Tetragonal AgRa2ReS2O4 from first principles

This crystal was modelled from NaRa2ReO6 (Fm-3m; itself a constructed crystal) by replacing Na by Ag, then replacing 33.3% of the O by S in an ordered pattern.

We optimised the atoms and lattice with plane-wave r2SCAN in VASP, keeping the symmetry. We then ran the hybrid HSE06 (VASP) on the result. For comparison we relaxed it with PBEsol (VASP) and the machine-learned potential PET-MAD-S 1.6.

Computing times, on virtual CPUs of a shared Intel Xeon server
Method | k-points | One run
r2SCAN (VASP) | 7×7×7 | 3.2 min on 4 CPUs
PBEsol (VASP) | 7×7×7 | 2.8 min on 2 CPUs
SCAN (VASP) | 7×7×7 | 7.4 min on 2 CPUs
OFR2 (VASP) | 7×7×7 | 2.2 min on 4 CPUs
HSE06 (VASP) | 4×4×4 | 24 min on 16 CPUs
PET-MAD-S 1.6 | n/a | under 1 s on 1 CPU
One run is the wall time to compute the 10-atom cell from scratch, at fixed geometry with those k-points, plus any analysis of its bands, orbitals and charges, which differs between methods.

Spin-orbit coupling is left out of the properties listed below, though the crystal holds Ra and Re. The formation energy's elemental references include the S8 molecule.

Method | Band gap (eV) | Formation energy (eV/atom) | Volume per atom (Å³)
r2SCAN | 1.07 | −1.677 | 19.96
HSE06 | 1.83 | n/a | n/a
PBEsol | 0.71 | −1.523 | 19.25
PET-MAD-S 1.6 | n/a | n/a | 20.20

In r2SCAN the gap is indirect; the valence edge is mainly Ag d and O p; the conduction edge is mainly Re d and O p.

At 0 K, PET-MAD-S 1.6 finds it unstable, with imaginary vibration at the zone centre (down to 143i cm⁻¹).

The crystal is tetragonal (I4/mmm). Its primitive cell in POSCAR format:
AgRa2ReS2O4
1.0
0 4.5428 4.5428
4.8365 0 4.5428
4.8365 4.5428 0
S O Ag Re Ra
2 4 1 1 2
Direct
0.7533 0.2467 0.2467
0.2467 0.7533 0.7533
0.2962 0.7038 0.2962
0.7038 0.2962 0.7038
0.2962 0.2962 0.7038
0.7038 0.7038 0.2962
0 0 0
0.5 0.5 0.5
0.25 0.25 0.25
0.75 0.75 0.75